Relaxed crystal structures

CoAl2 (Fddd), relaxed in r2SCAN:
{"group": "Fddd", "origin": 2, "cell": {"a": 4.668, "b": 8.682, "c": 16.023}, "sites": [["Co", "16g", 0.125, 0.125, 0.4959], ["Al", "16g", 0.125, 0.125, 0.0326], ["Al", "16f", 0.125, 0.4701, 0.125]]}

CoAl2 (C2/c), no spin, relaxed in r2SCAN:
{"group": "C2/c", "cell": {"a": 8.672, "b": 4.673, "c": 9.02, "beta": 117.37}, "sites": [["Co", "8f", 0.1262, 0.1231, 0.0083], ["Al", "8f", 0.096, 0.3791, 0.4344], ["Al", "8f", 0.1559, 0.1316, 0.7514]]}

CoAl2 (Pnma), relaxed in r2SCAN:
{"group": "Pnma", "cell": {"a": 4.967, "b": 3.96, "c": 7.808}, "sites": [["Co", "4c", 0.7078, 0.25, 0.1506], ["Al", "4c", 0.0766, 0.25, 0.6885], ["Al", "4c", 0.1689, 0.25, 0.0392]]}

CoAl2 (P-3m1), relaxed in r2SCAN:
{"group": "P-3m1", "cell": {"a": 4.111, "c": 5.127}, "sites": [["Co", "2d", "1/3", "2/3", 0.182], ["Al", "1a", 0, 0, 0], ["Al", "1b", 0, 0, 0.5], ["Al", "2d", "1/3", "2/3", 0.7004]]}

CoAl2 (P-1), no spin, relaxed in r2SCAN:
{"group": "P-1", "cell": {"a": 4.728, "b": 8.978, "c": 4.801, "alpha": 84.74, "beta": 99.26, "gamma": 104.52}, "sites": [["Co", "1a", 0, 0, 0], ["Co", "2i", 0.4009, 0.1449, 0.3291], ["Co", "2i", 0.827, 0.3692, 0.6232], ["Al", "2i", 0.5376, 0.1249, 0.8392], ["Al", "2i", 0.8893, 0.1171, 0.4541], ["Al", "2i", 0.3025, 0.3788, 0.4763], ["Al", "2i", 0.7366, 0.4145, 0.111], ["Al", "2i", 0.1288, 0.2659, -0.0298]]}

CoAl2 (P21/c), relaxed in r2SCAN:
{"group": "P2_1/c", "cell": {"a": 4.585, "b": 8.594, "c": 4.373, "beta": 118.37}, "sites": [["Co", "4e", 0.1916, 0.1316, 0.4995], ["Al", "4e", 0.1272, 0.6262, 0.6658], ["Al", "4e", 0.4838, 0.6234, 0.3256]]}

CoAl2 (C2/m), relaxed in r2SCAN:
{"group": "C2/m", "cell": {"a": 9.14, "b": 2.837, "c": 6.848, "beta": 117.21}, "sites": [["Co", "4i", 0.1369, 0, 0.1811], ["Al", "4i", 0.1565, 0, 0.5565], ["Al", "4i", 0.4002, 0, 0.1298]]}

CoAl2 (Cmmm), no spin, relaxed in r2SCAN:
{"group": "Cmmm", "cell": {"a": 3.83, "b": 12.021, "c": 10.017}, "sites": [["Co", "8n", 0, 0.3413, 0.15], ["Co", "4l", 0, 0.5, 0.3544], ["Al", "4i", 0, 0.1748, 0], ["Al", "8n", 0, 0.175, 0.3024], ["Al", "2b", 0.5, 0, 0], ["Al", "4k", 0, 0, 0.1769], ["Al", "4j", 0, 0.3342, 0.5], ["Al", "2d", 0, 0, 0.5]]}

CoAl2 (P-62m), no spin, relaxed in r2SCAN:
{"group": "P-62m", "cell": {"a": 6.863, "c": 2.813}, "sites": [["Co", "1b", 0, 0, 0.5], ["Co", "2c", "1/3", "2/3", 0], ["Al", "3f", 0.2804, 0, 0], ["Al", "3g", 0.6218, 0, 0.5]]}

CoAl2 (P-62m), relaxed in r2SCAN:
{"group": "P-62m", "cell": {"a": 6.86, "c": 2.815}, "sites": [["Co", "1a", 0, 0, 0], ["Co", "2d", "1/3", "2/3", 0.5], ["Al", "3f", 0.3781, 0, 0], ["Al", "3g", 0.7196, 0, 0.5]]}
